Relaxed point defects in HfGeO4 (I41/a)

Each is one defect in a periodic cell, named by the atoms that it adds and removes. Nearby atoms may have rearranged, and its site needn't be the most stable one. Unless it was free, the lattice is the bulk crystal's, which may come from another functional.

One interstitial Ag atom (AgGe16Hf16O64, charge +1), loosely relaxed in r2SCAN:
97
Lattice="-9.7086 0 0 0 -9.7086 0 -4.8543 -4.8543 10.5204" pbc="T T T"
Ag -2.554 -3.384 0.221
O -1.115 -6.924 0.441
O -3.692 -0.442 0.439
O -8.574 -0.31 0.443
O -5.939 -7.005 0.451
O -8.615 -5.275 0.495
O -3.828 -5.326 0.495
O -6.13 -2.058 0.489
O -0.976 -1.918 0.603
Hf -9.685 -8.457 1.325
Hf -4.828 -8.55 1.309
Ge -7.247 -6.109 1.255
Ge -2.453 -6.141 1.332
Hf -9.62 -3.659 1.342
Hf -5.057 -3.631 1.304
Ge -7.346 -1.165 1.393
Ge -2.412 -1.125 1.477
O -1.594 -4.762 2.107
O -6.405 -9.604 2.209
O -1.533 -9.528 2.248
O -8.109 -7.384 2.188
O -3.27 -7.425 2.234
O -6.469 -4.828 2.24
O -8.159 -2.518 2.24
O -3.319 -2.499 2.227
O -3.928 -9.694 3.046
O -8.821 -9.661 3.052
O -10.545 -7.361 3.076
O -5.684 -7.414 3.082
O -4 -4.787 3.088
O -8.902 -4.723 3.101
O -10.602 -2.518 3.104
O -5.741 -2.545 3.081
Ge -4.842 -10.958 3.929
Ge -9.702 -10.937 3.944
Hf -7.282 -8.484 3.936
Ge -4.882 -6.073 3.931
Hf -2.386 -8.5 3.965
Ge -9.711 -6.06 3.958
Hf -7.295 -3.672 3.964
Hf -2.449 -3.661 3.96
O -8.399 -11.79 4.818
O -3.56 -11.813 4.834
O -10.985 -10.08 4.837
O -6.127 -10.067 4.791
O -8.402 -6.908 4.802
O -11.075 -5.263 4.79
O -6.166 -5.215 4.829
O -3.676 -7.022 4.893
O -8.407 -9.364 5.679
O -3.497 -9.395 5.673
O -11.023 -7.657 5.708
O -6.222 -7.618 5.691
O -8.435 -4.494 5.691
O -3.544 -4.525 5.711
O -11.023 -2.82 5.723
O -6.149 -2.805 5.684
Ge -4.743 -8.346 6.342
Hf -7.315 -10.991 6.486
Hf -12.098 -10.939 6.588
Ge -9.7 -8.503 6.572
Hf -12.125 -6.073 6.597
Hf -7.299 -6.021 6.568
Ge -9.722 -3.659 6.61
Ge -4.838 -3.647 6.56
O -5.723 -9.627 7.307
O -8.845 -12.068 7.443
O -3.984 -12.044 7.426
O -8.822 -7.2 7.405
O -10.57 -4.983 7.438
O -10.535 -9.795 7.489
O -4.001 -7.176 7.455
O -5.701 -4.915 7.457
O -8.074 -9.905 8.25
O -11.246 -12.062 8.347
O -6.389 -12.019 8.296
O -12.992 -9.836 8.312
O -11.318 -7.209 8.325
O -8.142 -4.937 8.309
O -6.432 -7.07 8.35
O -12.965 -4.932 8.35
Ge -6.756 -8.78 8.542
Ge -12.055 -13.384 9.231
Ge -7.26 -13.342 9.154
Hf -4.733 -11.051 9.208
Hf -9.69 -10.911 9.231
Ge -12.171 -8.51 9.2
Hf -9.71 -6.135 9.207
Hf -4.815 -6.009 9.234
O -5.698 -9.391 9.872
O -9.212 -7.893 9.908
O -10.771 -14.238 10.093
O -5.947 -14.158 10.06
O -13.348 -12.513 10.112
O -8.551 -12.514 10.073
O -13.452 -7.638 10.092
O -11.061 -9.521 10.186

One interstitial Ag atom (AgGe16Hf16O64, charge +3), loosely relaxed in r2SCAN:
97
Lattice="-9.7086 0 0 0 -9.7086 0 -4.8543 -4.8543 10.5204" pbc="T T T"
O -3.624 -5.343 0.345
O -6.049 -2.205 0.287
O -1.087 -6.971 0.415
O -6.008 -6.879 0.424
O -8.559 -5.238 0.435
O -1.005 -2.146 0.363
O -8.699 -0.362 0.382
O -3.821 -0.412 0.556
Hf -4.753 -3.923 1.107
Ge -7.411 -1.319 1.086
Ge -2.187 -1.09 1.086
Hf -9.669 -8.465 1.322
Hf -4.899 -8.317 1.298
Ge -2.323 -6.107 1.334
Hf -9.66 -3.686 1.312
Ge -7.279 -6.034 1.383
O -3.15 -2.513 2.011
Ag -4.799 -1.404 2.005
O -6.428 -9.765 2.052
O -6.387 -4.673 2.138
O -1.571 -9.58 2.199
O -8.099 -7.414 2.166
O -3.272 -7.361 2.16
O -1.557 -4.737 2.17
O -8.076 -2.539 2.183
O -10.564 -7.297 3.018
O -5.768 -7.285 3.021
O -8.788 -4.786 3.038
O -3.986 -4.752 2.996
O -8.862 -9.597 3.067
O -10.536 -2.516 3.052
O -4.105 -9.388 3.29
O -5.578 -2.348 3.493
Hf -2.381 -8.433 3.93
Ge -9.694 -6.03 3.934
Ge -4.847 -6.034 3.942
Hf -2.394 -3.633 3.937
Ge -9.725 -10.9 3.958
Hf -7.339 -8.464 3.97
Hf -7.265 -3.584 3.969
Ge -4.714 -10.614 4.521
O -8.425 -11.77 4.827
O -3.397 -11.745 4.837
O -11.046 -10.045 4.812
O -8.411 -6.907 4.798
O -3.543 -6.907 4.79
O -11.006 -5.195 4.796
O -6.147 -5.169 4.803
O -6.311 -10.002 4.911
O -8.465 -9.335 5.685
O -11.055 -7.651 5.671
O -6.156 -7.593 5.673
O -8.38 -4.491 5.671
O -3.573 -4.491 5.662
O -10.982 -2.795 5.689
O -6.147 -2.744 5.749
O -3.752 -9.46 5.756
Hf -12.155 -6.066 6.53
Hf -7.299 -6.067 6.546
Ge -9.707 -3.681 6.538
Hf -12.09 -10.969 6.612
Hf -7.352 -10.911 6.59
Ge -9.757 -8.494 6.566
Ge -4.855 -3.658 6.587
Ge -4.972 -8.454 6.687
O -3.999 -12.052 7.438
O -10.553 -9.841 7.424
O -8.861 -7.194 7.395
O -3.989 -7.192 7.439
O -10.565 -4.985 7.399
O -8.842 -12.128 7.464
O -5.762 -9.828 7.491
O -5.731 -4.94 7.475
O -11.267 -7.259 8.24
O -11.289 -12.083 8.312
O -12.986 -9.811 8.336
O -8.157 -9.838 8.305
O -6.379 -7.279 8.258
O -12.989 -4.977 8.293
O -8.151 -5.02 8.333
O -6.431 -12.078 8.356
Ge -7.323 -13.377 9.147
Hf -9.697 -11.006 9.132
Hf -9.752 -6.123 9.091
Hf -4.845 -6.101 9.134
Ge -12.15 -13.383 9.179
Hf -4.836 -10.953 9.195
Ge -7.245 -8.563 9.159
Ge -12.094 -8.531 9.185
O -13.479 -12.564 10.044
O -10.76 -9.42 9.993
O -8.561 -7.674 9.999
O -10.856 -14.249 10.05
O -8.647 -12.599 10.064
O -5.946 -9.382 10.074
O -13.346 -7.613 10.085
O -6.196 -14.371 10.161

One interstitial Ag atom (AgGe16Hf16O64, charge -1), loosely relaxed in r2SCAN:
97
Lattice="-9.7086 0 0 0 -9.7086 0 -4.8543 -4.8543 10.5204" pbc="T T T"
O -6.013 -6.852 0.402
O -1.126 -6.938 0.428
O -8.62 -5.255 0.433
O -3.702 -5.212 0.414
O -6.045 -2.097 0.439
O -0.894 -2.128 0.403
O -8.607 -0.339 0.416
Hf -4.87 -8.339 1.186
Hf -9.698 -8.459 1.307
Ge -7.322 -6.071 1.323
Ge -2.413 -6.073 1.316
Hf -4.87 -3.828 1.325
Hf -9.662 -3.699 1.289
Ge -7.349 -1.206 1.297
Ge -2.097 -1.314 1.496
Ag -4.422 -1.211 1.659
O -6.443 -9.592 2.132
O -3.256 -7.417 2.129
O -8.13 -7.393 2.176
O -1.48 -4.855 2.211
O -6.488 -4.769 2.195
O -3.225 -3.086 2.163
O -8.138 -2.531 2.197
O -1.406 -9.464 2.295
O -5.76 -7.365 3.033
O -10.632 -2.441 3.014
O -8.782 -9.664 3.081
O -10.528 -7.316 3.079
O -4.043 -4.993 3.09
O -8.845 -4.742 3.08
O -5.69 -2.551 3.221
O -4.094 -9.43 3.323
Hf -7.28 -8.516 3.927
Hf -2.366 -8.489 3.943
Hf -2.501 -3.753 3.916
Ge -9.711 -10.92 3.953
Ge -4.906 -6.189 4.05
Ge -9.689 -6.038 3.959
Hf -7.282 -3.637 3.957
Ge -4.852 -10.894 4.136
O -8.426 -11.801 4.82
O -3.494 -11.798 4.811
O -11.002 -10.074 4.845
O -8.375 -6.934 4.79
O -11.022 -5.242 4.834
O -6.198 -5.23 4.83
O -6.242 -10.097 4.871
O -3.529 -6.973 4.864
O -8.438 -4.517 5.638
O -8.409 -9.351 5.707
O -11.015 -7.655 5.696
O -6.091 -7.639 5.67
O -3.586 -4.521 5.688
O -11.02 -2.81 5.661
O -3.572 -9.421 5.761
O -6.175 -2.805 5.753
Hf -7.281 -6.064 6.55
Ge -9.708 -3.642 6.532
Hf -12.127 -10.957 6.572
Hf -7.313 -10.949 6.614
Ge -9.705 -8.489 6.566
Ge -4.853 -8.526 6.615
Hf -12.139 -6.085 6.569
Ge -4.876 -3.684 6.609
O -4.02 -12.067 7.435
O -8.922 -12 7.389
O -10.602 -9.761 7.438
O -8.862 -7.157 7.393
O -5.674 -5.04 7.42
O -10.576 -4.93 7.415
O -5.733 -9.834 7.455
O -3.979 -7.235 7.472
O -8.122 -4.889 8.136
O -11.306 -12.034 8.298
O -13.008 -9.839 8.34
O -8.157 -9.77 8.307
O -11.271 -7.17 8.296
O -6.437 -7.216 8.322
O -13.005 -4.953 8.29
O -6.48 -12.118 8.368
Hf -9.744 -10.876 9.141
Ge -12.117 -8.503 9.133
Hf -9.672 -5.986 9.115
Ge -12.182 -13.339 9.152
Hf -4.914 -10.963 9.188
Ge -7.314 -8.483 9.23
Hf -4.844 -6.099 9.203
Ge -7.38 -13.441 9.32
O -10.9 -14.173 10.034
O -5.923 -14.216 10.047
O -13.45 -12.477 10.042
O -8.609 -12.295 10.002
O -10.836 -9.349 10.041
O -8.652 -7.615 10.016
O -6.005 -9.369 10.069
O -13.368 -7.667 10.065
O -8.545 -14.525 10.487

One interstitial Ag atom (AgGe16Hf16O64, charge -3), loosely relaxed in r2SCAN:
97
Lattice="-9.7086 0 0 0 -9.7086 0 -4.8543 -4.8543 10.5204" pbc="T T T"
O -3.639 -9.688 0.025
O -5.971 -6.882 0.381
O -1.08 -6.944 0.384
O -8.643 -5.261 0.404
O -3.72 -5.158 0.354
O -6.035 -2.056 0.433
O -0.929 -2.124 0.406
O -8.599 -0.357 0.406
Ge -7.339 -6.146 1.237
Ge -2.357 -5.969 1.176
Hf -9.701 -8.486 1.297
Hf -4.758 -8.325 1.273
Hf -9.647 -3.684 1.286
Ge -7.333 -1.183 1.323
Hf -4.939 -3.815 1.372
Ge -2.153 -1.376 1.559
Ag -4.469 -1.216 1.863
O -6.474 -9.553 2.147
O -8.163 -7.407 2.146
O -3.191 -7.226 2.08
O -3.184 -3.157 2.135
O -1.456 -9.429 2.206
O -6.539 -4.883 2.156
O -1.419 -4.864 2.186
O -8.15 -2.529 2.161
O -10.631 -2.425 3.007
O -8.823 -9.687 3.071
O -4.038 -9.075 3.117
O -10.477 -7.332 3.074
O -5.823 -7.324 3.051
O -4.059 -4.98 3.126
O -8.873 -4.708 3.089
O -5.738 -2.842 3.065
Hf -7.317 -8.519 3.935
Hf -2.363 -8.433 3.862
Ge -9.686 -6.028 3.947
Hf -2.502 -3.775 3.925
Hf -7.269 -3.661 3.912
Ge -9.721 -10.934 4.011
Ge -4.922 -6.188 4.056
Ge -4.812 -10.866 4.241
O -8.376 -11.793 4.799
O -11.068 -10.076 4.797
O -8.373 -6.906 4.796
O -11.036 -5.277 4.834
O -3.34 -11.969 4.947
O -3.56 -6.987 4.889
O -6.19 -5.213 4.86
O -6.388 -9.973 4.958
O -3.61 -9.48 5.709
O -8.555 -9.356 5.693
O -11.048 -7.657 5.718
O -6.107 -7.597 5.704
O -3.582 -4.584 5.729
O -8.421 -4.529 5.669
O -10.85 -2.797 5.65
O -6.154 -2.765 5.726
Hf -12.113 -11.023 6.535
Hf -7.318 -10.896 6.584
Ge -9.757 -8.465 6.622
Ge -4.857 -8.542 6.566
Hf -12.142 -6.103 6.576
Hf -7.284 -6.054 6.558
Ge -9.645 -3.661 6.609
Ge -4.877 -3.68 6.568
O -8.894 -11.975 7.422
O -8.868 -7.138 7.413
O -5.675 -5.025 7.421
O -10.58 -4.943 7.437
O -4.019 -12.105 7.463
O -10.626 -9.774 7.462
O -5.726 -9.818 7.472
O -3.979 -7.278 7.472
O -8.148 -4.851 8.153
O -11.286 -12.072 8.28
O -13.005 -9.872 8.319
O -8.173 -9.728 8.286
O -11.258 -7.198 8.302
O -12.986 -4.996 8.322
O -6.478 -12.108 8.358
O -6.458 -7.194 8.352
Ge -12.133 -8.528 9.112
Ge -12.152 -13.37 9.156
Hf -4.903 -10.983 9.161
Hf -9.737 -10.879 9.153
Ge -7.34 -8.467 9.25
Hf -4.849 -6.11 9.205
Hf -9.676 -5.98 9.177
Ge -7.362 -13.436 9.335
O -5.88 -14.199 10.006
O -13.389 -12.467 10.047
O -8.568 -12.283 10.017
O -10.86 -9.352 10.05
O -13.395 -7.696 10.039
O -8.662 -7.585 10.036
O -10.864 -14.176 10.05
O -6.058 -9.402 10.085

One interstitial Ag atom (AgGe16Hf16O64, charge -2, atomic moments summing to 0.9 μB), loosely relaxed in r2SCAN:
97
Lattice="-9.7086 0 0 0 -9.7086 0 -4.8543 -4.8543 10.5204" pbc="T T T"
O -5.988 -6.873 0.394
O -1.104 -6.935 0.405
O -8.626 -5.266 0.417
O -3.714 -5.174 0.388
O -0.92 -2.133 0.416
O -8.615 -0.35 0.419
O -6.053 -2.087 0.453
Hf -4.804 -8.331 1.246
Ge -2.386 -6.011 1.246
Hf -9.709 -8.468 1.304
Ge -7.329 -6.12 1.285
Hf -9.648 -3.703 1.285
Ge -7.351 -1.192 1.315
Hf -4.918 -3.816 1.369
Ge -2.105 -1.372 1.579
Ag -4.425 -1.199 1.696
O -6.46 -9.567 2.133
O -3.219 -7.311 2.108
O -3.198 -3.121 2.14
O -8.144 -7.417 2.159
O -6.525 -4.83 2.18
O -1.456 -4.844 2.194
O -8.153 -2.526 2.193
O -1.423 -9.455 2.273
O -5.799 -7.322 3.032
O -10.648 -2.414 3.015
O -8.789 -9.675 3.08
O -10.503 -7.311 3.074
O -4.053 -4.983 3.107
O -8.868 -4.737 3.082
O -4.077 -9.168 3.246
O -5.705 -2.774 3.182
Hf -7.269 -8.534 3.929
Hf -2.36 -8.446 3.917
Hf -2.522 -3.751 3.929
Hf -7.29 -3.666 3.946
Ge -9.71 -10.916 3.978
Ge -4.822 -10.886 4.03
Ge -9.686 -6.036 3.975
Ge -4.912 -6.184 4.054
O -8.429 -11.815 4.823
O -3.462 -11.83 4.847
O -11.01 -10.06 4.84
O -8.368 -6.939 4.79
O -11.036 -5.245 4.832
O -6.263 -10.108 4.861
O -3.536 -6.951 4.886
O -6.202 -5.242 4.853
O -8.433 -9.357 5.703
O -3.558 -9.42 5.732
O -6.097 -7.651 5.68
O -11.01 -7.634 5.709
O -8.454 -4.549 5.654
O -3.586 -4.525 5.709
O -10.981 -2.807 5.661
O -6.201 -2.823 5.758
Hf -12.133 -10.973 6.549
Hf -7.299 -10.94 6.593
Ge -9.713 -8.487 6.575
Ge -4.838 -8.541 6.593
Hf -12.144 -6.083 6.579
Hf -7.28 -6.075 6.557
Ge -4.89 -3.681 6.601
Ge -9.693 -3.642 6.551
O -4.022 -12.078 7.441
O -8.908 -11.995 7.4
O -10.607 -9.762 7.445
O -5.72 -9.84 7.446
O -8.864 -7.156 7.401
O -5.671 -5.046 7.425
O -10.579 -4.926 7.427
O -3.983 -7.249 7.475
O -8.123 -4.883 8.146
O -11.301 -12.041 8.293
O -13.008 -9.842 8.327
O -8.157 -9.759 8.301
O -11.271 -7.169 8.308
O -6.447 -7.213 8.339
O -13.001 -4.969 8.308
O -6.473 -12.12 8.362
Hf -9.738 -10.875 9.147
Ge -12.121 -8.508 9.127
Hf -9.672 -5.978 9.135
Ge -12.163 -13.351 9.154
Hf -4.906 -10.972 9.173
Ge -7.333 -8.476 9.247
Hf -4.852 -6.105 9.211
Ge -7.372 -13.44 9.326
O -10.888 -14.181 10.044
O -5.907 -14.208 10.032
O -13.425 -12.477 10.04
O -8.582 -12.283 10.01
O -10.847 -9.35 10.049
O -8.664 -7.595 10.024
O -6.023 -9.384 10.069
O -13.383 -7.682 10.059
O -8.529 -14.527 10.509

One interstitial Ag atom (AgGe16Hf16O64, atomic moments summing to 0.9 μB), loosely relaxed in r2SCAN:
97
Lattice="-9.7086 0 0 0 -9.7086 0 -4.8543 -4.8543 10.5204" pbc="T T T"
O -3.631 -9.694 0.052
O -1.136 -6.952 0.424
O -6.013 -6.855 0.393
O -8.613 -5.266 0.425
O -3.707 -5.212 0.419
O -6.053 -2.1 0.446
O -0.956 -2.138 0.418
O -8.611 -0.362 0.421
Hf -4.87 -8.333 1.188
Hf -9.71 -8.484 1.29
Ge -7.317 -6.082 1.321
Ge -2.409 -6.07 1.311
Hf -4.881 -3.81 1.296
Hf -9.636 -3.725 1.274
Ge -7.346 -1.205 1.315
Ge -2.043 -1.445 1.64
Ag -4.396 -1.211 1.626
O -6.452 -9.577 2.13
O -3.275 -7.391 2.145
O -3.145 -3.01 2.126
O -1.495 -9.513 2.237
O -8.152 -7.386 2.176
O -1.478 -4.855 2.219
O -6.483 -4.764 2.179
O -8.144 -2.535 2.2
O -5.758 -7.346 3.025
O -10.641 -2.383 3.017
O -8.815 -9.647 3.068
O -10.547 -7.364 3.073
O -4.035 -4.913 3.082
O -8.854 -4.739 3.078
O -5.67 -2.536 3.19
O -4.1 -9.485 3.299
Hf -7.285 -8.499 3.924
Hf -2.405 -8.485 3.95
Ge -9.701 -6.062 3.926
Ge -9.692 -10.887 4.002
Ge -4.896 -6.148 4.013
Hf -2.475 -3.758 3.956
Hf -7.276 -3.638 3.951
Ge -4.871 -10.908 4.174
O -8.414 -11.802 4.818
O -3.48 -11.799 4.8
O -11.025 -10.063 4.839
O -3.546 -6.957 4.847
O -8.389 -6.926 4.786
O -11.012 -5.251 4.826
O -6.188 -5.221 4.819
O -6.265 -10.087 4.866
O -8.441 -9.363 5.69
O -3.6 -9.425 5.746
O -11.035 -7.657 5.7
O -6.117 -7.643 5.676
O -8.408 -4.497 5.655
O -3.571 -4.516 5.691
O -11.002 -2.809 5.651
O -6.137 -2.776 5.725
Hf -7.284 -6.063 6.548
Ge -9.699 -3.644 6.541
Hf -12.129 -10.952 6.576
Hf -7.312 -10.942 6.619
Ge -9.715 -8.483 6.568
Ge -4.868 -8.519 6.616
Hf -12.137 -6.088 6.576
Ge -4.871 -3.681 6.608
O -4.015 -12.066 7.435
O -8.92 -11.993 7.389
O -10.605 -9.761 7.439
O -8.863 -7.157 7.396
O -5.676 -5.037 7.411
O -10.571 -4.936 7.412
O -5.734 -9.835 7.457
O -3.977 -7.236 7.466
O -8.127 -4.891 8.175
O -11.303 -12.041 8.293
O -13.006 -9.838 8.337
O -8.159 -9.764 8.307
O -11.27 -7.168 8.309
O -6.433 -7.215 8.327
O -13.001 -4.958 8.298
O -6.479 -12.119 8.358
Hf -9.742 -10.88 9.135
Ge -12.125 -8.501 9.136
Hf -9.669 -5.991 9.118
Ge -12.169 -13.345 9.157
Hf -4.907 -10.971 9.181
Ge -7.307 -8.484 9.231
Hf -4.846 -6.094 9.198
Ge -7.359 -13.435 9.33
O -10.867 -14.175 10.028
O -5.895 -14.208 10.028
O -8.618 -12.319 9.998
O -10.835 -9.343 10.045
O -8.645 -7.615 10.027
O -13.442 -12.49 10.051
O -6.006 -9.381 10.076
O -13.398 -7.68 10.064

One interstitial Ag atom (AgGe16Hf16O64, charge +2, atomic moments summing to 0.9 μB), loosely relaxed in r2SCAN:
97
Lattice="-9.7086 0 0 0 -9.7086 0 -4.8543 -4.8543 10.5204" pbc="T T T"
O -1.079 -6.925 0.422
Ag -2.527 -3.645 0.354
O -3.72 -0.4 0.434
O -5.908 -6.946 0.456
O -8.558 -5.272 0.477
O -3.767 -5.324 0.521
O -6.116 -2.049 0.473
O -1.153 -2.021 0.536
O -8.648 -0.377 0.464
Hf -9.68 -8.487 1.313
Hf -4.861 -8.54 1.301
Ge -7.241 -6.131 1.3
Hf -9.554 -3.661 1.336
Hf -5.07 -3.595 1.344
Ge -2.4 -6.23 1.378
Ge -7.345 -1.165 1.371
Ge -2.477 -1.119 1.478
O -1.576 -4.765 2.073
O -6.43 -9.594 2.191
O -1.534 -9.551 2.228
O -3.296 -7.457 2.247
O -8.127 -7.395 2.197
O -6.471 -4.818 2.243
O -8.146 -2.509 2.243
O -3.35 -2.496 2.246
O -3.931 -9.714 3.033
O -10.597 -7.316 3.035
O -8.841 -9.647 3.063
O -5.706 -7.402 3.079
O -3.992 -4.789 3.095
O -8.902 -4.735 3.092
O -10.594 -2.532 3.079
O -5.751 -2.538 3.089
Ge -4.845 -10.96 3.943
Ge -9.707 -10.948 3.932
Hf -7.296 -8.489 3.944
Ge -4.892 -6.068 3.933
Hf -2.389 -8.523 3.965
Ge -9.722 -6.061 3.959
Hf -7.305 -3.669 3.974
Hf -2.449 -3.649 3.982
O -8.402 -11.783 4.819
O -10.996 -10.094 4.819
O -6.134 -10.06 4.779
O -8.427 -6.917 4.806
O -11.089 -5.264 4.782
O -6.175 -5.211 4.831
O -3.571 -11.821 4.852
O -3.704 -7.044 4.903
O -8.399 -9.354 5.692
O -3.499 -9.403 5.66
O -11.031 -7.662 5.695
O -6.246 -7.616 5.703
O -8.451 -4.494 5.686
O -3.551 -4.538 5.714
O -11.02 -2.812 5.714
O -6.151 -2.8 5.686
Ge -4.74 -8.333 6.307
Hf -7.305 -10.978 6.487
Hf -12.095 -10.932 6.584
Ge -9.7 -8.492 6.57
Hf -12.124 -6.075 6.602
Hf -7.314 -6.016 6.567
Ge -4.843 -3.65 6.558
Ge -9.72 -3.642 6.611
O -5.705 -9.638 7.278
O -8.837 -12.051 7.445
O -3.964 -12.073 7.442
O -8.851 -7.174 7.411
O -10.524 -9.802 7.464
O -4.008 -7.192 7.462
O -10.596 -4.942 7.452
O -5.715 -4.916 7.456
O -11.241 -12.05 8.337
O -6.384 -11.998 8.3
O -8.073 -9.863 8.283
O -12.963 -9.842 8.319
O -11.293 -7.203 8.33
O -12.981 -4.961 8.35
O -8.16 -4.907 8.306
O -6.481 -7.058 8.368
Ge -6.719 -8.775 8.516
Ge -12.061 -13.391 9.173
Ge -7.255 -13.325 9.153
Hf -4.699 -11.063 9.202
Hf -9.697 -10.916 9.214
Ge -12.158 -8.502 9.199
Hf -9.701 -6.092 9.204
Hf -4.839 -6.021 9.219
O -5.638 -9.355 9.832
O -9.022 -7.766 10.028
O -10.793 -14.218 10.085
O -5.953 -14.165 10.054
O -13.329 -12.54 10.114
O -8.537 -12.489 10.081
O -10.944 -9.433 10.136
O -13.441 -7.63 10.099
